Relaxed structures: P-3m1 BaMg2Bi2(0001) on F-43m CdSe(111)A

3 cells of BaMg2Bi2(0001) on 4 of CdSe(111)A, with [01-10] along [10-1]; the film is strained by +2.6% and +2.6% in the plane and −1.8% along its normal. The learned potential PET-MAD placed the film on the substrate, for up to three pairs of terminations. DFT then relaxed up to 6 Å on each side of the interface, with the rest of the substrate held and the rest of the film rigid, and the same atoms of each slab alone.

The interface (9 Ba, 18 Bi, 28 Cd, 18 Mg and 28 Se atoms), relaxed in r2SCAN+rVV10:
101
Lattice="8.6421 0 0 -4.3211 7.4843 0 0 0 60.48" pbc="T T F"
Cd 6.511 1.247 6.851
Se -2.156 6.238 7.664
Se -0.074 2.449 7.893
Se 4.425 2.437 7.874
Se 2.169 6.333 7.872
Cd 2.185 3.738 8.562
Cd -2.152 3.948 8.859
Cd -4.14 7.378 8.86
Cd -0.165 7.38 8.852
Se 2.161 3.742 11.278
Se -2.161 3.747 11.479
Se -4.319 7.482 11.478
Se -0.003 7.481 11.474
Cd 2.161 1.247 12.294
Cd 6.482 1.247 12.294
Cd 0 4.989 12.294
Cd 4.321 4.989 12.294
Se 2.161 1.247 14.94
Se 6.482 1.247 14.94
Se 0 4.989 14.94
Se 4.321 4.989 14.94
Cd 0 2.495 15.822
Cd 4.321 2.495 15.822
Cd -2.16 6.237 15.822
Cd 2.16 6.237 15.822
Se 0 2.495 18.468
Se 4.321 2.495 18.468
Se -2.16 6.237 18.468
Se 2.16 6.237 18.468
Cd 0 0 19.35
Cd 4.321 0 19.35
Cd -2.16 3.742 19.35
Cd 2.161 3.742 19.35
Se 0 0 21.996
Se 4.321 0 21.996
Se -2.16 3.742 21.996
Se 2.161 3.742 21.996
Cd 2.161 1.247 22.878
Cd 6.482 1.247 22.878
Cd 0 4.989 22.878
Cd 4.321 4.989 22.878
Se 2.193 1.152 25.513
Se 6.505 1.347 25.511
Se -0.016 4.97 25.54
Se 4.188 5.001 25.508
Cd 4.293 2.506 26.34
Cd 0.099 2.467 26.425
Cd -2.239 6.125 26.393
Cd 2.076 6.352 26.4
Se -2.427 6.058 29.018
Se 2.093 6.574 29.02
Se 0.228 2.311 29.054
Se 4.248 2.546 29.056
Cd -1.991 3.548 29.831
Cd 2.095 4.039 29.84
Cd -0.3 7.447 29.84
Mg 4.317 7.409 30.409
Mg 4.219 2.602 31.85
Mg -0.135 5.097 32.186
Bi 2.74 0.129 32.504
Bi 2.784 5.095 32.518
Bi 7.068 2.603 32.58
Ba 5.661 0.139 34.685
Ba 1.326 2.574 34.687
Ba 5.592 5.129 34.699
Bi 8.514 0.121 36.818
Bi 4.192 2.616 36.818
Bi -0.129 5.111 36.818
Mg 2.753 0.121 37.719
Mg 7.074 2.615 37.719
Mg 2.753 5.11 37.719
Mg 8.513 0.119 39.75
Mg 4.192 2.614 39.75
Mg -0.129 5.109 39.75
Bi 2.752 0.12 40.649
Bi 7.073 2.615 40.649
Bi 2.752 5.11 40.649
Ba 5.633 0.12 42.785
Ba 1.312 2.615 42.785
Ba 5.633 5.11 42.785
Bi 8.514 0.121 44.922
Bi 4.192 2.616 44.922
Bi -0.129 5.111 44.922
Mg 2.753 0.121 45.823
Mg 7.074 2.615 45.823
Mg 2.753 5.11 45.823
Mg 8.513 0.119 47.854
Mg 4.192 2.614 47.854
Mg -0.129 5.109 47.854
Bi 2.752 0.12 48.753
Bi 7.073 2.615 48.753
Bi 2.752 5.11 48.753
Ba 5.635 0.124 50.908
Ba 1.314 2.618 50.908
Ba 5.635 5.113 50.908
Bi 8.51 0.12 53.148
Bi 4.189 2.614 53.148
Bi -0.132 5.109 53.148
Mg 2.747 0.121 53.629
Mg 7.068 2.616 53.629
Mg 2.747 5.11 53.629

The strained slab of P-3m1 BaMg2Bi2(0001) alone (9 Ba, 18 Bi and 18 Mg atoms), relaxed in r2SCAN+rVV10:
45
Lattice="8.6421 0 0 -4.3211 7.4843 0 0 0 35.84" pbc="T T F"
Mg 8.503 0.12 7.041
Mg 4.182 2.616 7.04
Mg -0.139 5.11 7.04
Bi 2.744 0.125 7.552
Bi 7.065 2.619 7.551
Bi 2.744 5.114 7.552
Ba 5.625 0.124 9.821
Ba 1.304 2.619 9.821
Ba 5.625 5.114 9.82
Bi 8.505 0.126 11.952
Bi 4.184 2.621 11.952
Bi -0.137 5.115 11.952
Mg 2.745 0.125 12.854
Mg 7.066 2.62 12.854
Mg 2.745 5.115 12.854
Mg 8.505 0.123 14.884
Mg 4.184 2.618 14.884
Mg -0.137 5.113 14.884
Bi 2.744 0.125 15.783
Bi 7.065 2.619 15.783
Bi 2.744 5.114 15.783
Ba 5.625 0.125 17.919
Ba 1.304 2.62 17.919
Ba 5.625 5.114 17.919
Bi 8.505 0.126 20.056
Bi 4.184 2.621 20.056
Bi -0.137 5.115 20.056
Mg 2.745 0.125 20.958
Mg 7.066 2.62 20.958
Mg 2.745 5.115 20.958
Mg 8.505 0.123 22.988
Mg 4.184 2.618 22.988
Mg -0.137 5.113 22.988
Bi 2.744 0.125 23.887
Bi 7.065 2.619 23.887
Bi 2.744 5.114 23.887
Ba 5.627 0.128 26.042
Ba 1.306 2.623 26.042
Ba 5.627 5.118 26.042
Bi 8.502 0.124 28.282
Bi 4.181 2.619 28.282
Bi -0.14 5.114 28.282
Mg 2.739 0.125 28.764
Mg 7.06 2.62 28.764
Mg 2.739 5.115 28.764

The interface (9 Ba, 18 Bi, 28 Cd, 18 Mg and 28 Se atoms), relaxed in r2SCAN+rVV10:
101
Lattice="8.6421 0 0 -4.3211 7.4843 0 0 0 60.48" pbc="T T F"
Se 4.333 2.441 6.933
Se -2.095 6.274 6.937
Se 2.122 6.269 6.937
Cd 4.337 0.007 8.005
Cd 2.609 3.998 8.032
Cd 6.061 3.998 8.024
Cd 4.332 6.992 8.025
Se 0.007 0.017 10.616
Se -2.147 3.741 10.618
Se 2.156 3.742 10.62
Se 4.327 0.004 10.662
Cd 2.181 1.246 11.509
Cd 6.475 1.244 11.507
Cd 0.003 5.009 11.508
Cd 4.327 4.996 11.523
Se 2.161 1.247 14.158
Se 6.482 1.247 14.158
Se 0 4.989 14.158
Se 4.321 4.989 14.158
Cd 0 2.495 15.04
Cd 4.321 2.495 15.04
Cd -2.16 6.237 15.04
Cd 2.16 6.237 15.04
Se 0 2.495 17.686
Se 4.321 2.495 17.686
Se -2.16 6.237 17.686
Se 2.16 6.237 17.686
Cd 0 0 18.568
Cd 4.321 0 18.568
Cd -2.16 3.742 18.568
Cd 2.161 3.742 18.568
Se 0 0 21.214
Se 4.321 0 21.214
Se -2.16 3.742 21.214
Se 2.161 3.742 21.214
Cd 2.161 1.247 22.096
Cd 6.482 1.247 22.096
Cd 0 4.989 22.096
Cd 4.321 4.989 22.096
Se 2.161 1.247 24.742
Se 6.482 1.247 24.742
Se 0 4.989 24.742
Se 4.321 4.989 24.742
Cd -2.158 6.236 25.489
Cd -0.011 2.487 25.625
Cd 4.335 2.486 25.62
Cd 2.163 6.251 25.627
Se -2.175 6.249 28.093
Se -0.067 2.391 28.317
Se 4.437 2.512 28.316
Se 2.084 6.362 28.318
Cd 2.148 3.76 28.682
Cd -2.05 3.968 29.354
Cd -4.196 7.289 29.377
Cd -0.248 7.475 29.356
Mg 4.395 2.559 31.214
Mg -0.036 2.391 31.265
Mg 2.055 6.342 31.281
Se 2.136 3.77 31.415
Bi -2.094 4.034 32.208
Bi -4.124 7.262 32.225
Bi -0.338 7.466 32.209
Ba 6.462 1.254 34.371
Ba 2.123 3.74 34.567
Ba -2.183 6.238 34.745
Bi 0.69 1.249 36.707
Bi 5.011 3.744 36.707
Bi 0.69 6.239 36.707
Mg 3.572 1.249 37.608
Mg -0.749 3.743 37.608
Mg 3.572 6.238 37.608
Mg 0.689 1.247 39.639
Mg 5.011 3.742 39.639
Mg 0.689 6.236 39.639
Bi 3.57 1.248 40.538
Bi -0.751 3.743 40.538
Bi 3.57 6.238 40.538
Ba 6.452 1.248 42.674
Ba 2.131 3.743 42.674
Ba -2.19 6.238 42.674
Bi 0.69 1.249 44.811
Bi 5.011 3.744 44.811
Bi 0.69 6.239 44.811
Mg 3.572 1.249 45.712
Mg -0.749 3.743 45.712
Mg 3.572 6.238 45.712
Mg 0.689 1.247 47.743
Mg 5.011 3.742 47.743
Mg 0.689 6.236 47.743
Bi 3.57 1.248 48.642
Bi -0.751 3.743 48.642
Bi 3.57 6.238 48.642
Ba 6.453 1.251 50.797
Ba 2.132 3.746 50.797
Ba -2.189 6.241 50.797
Bi 0.686 1.247 53.037
Bi 5.007 3.742 53.037
Bi 0.686 6.237 53.037
Mg 3.566 1.249 53.519
Mg -0.755 3.743 53.519
Mg 3.566 6.238 53.519
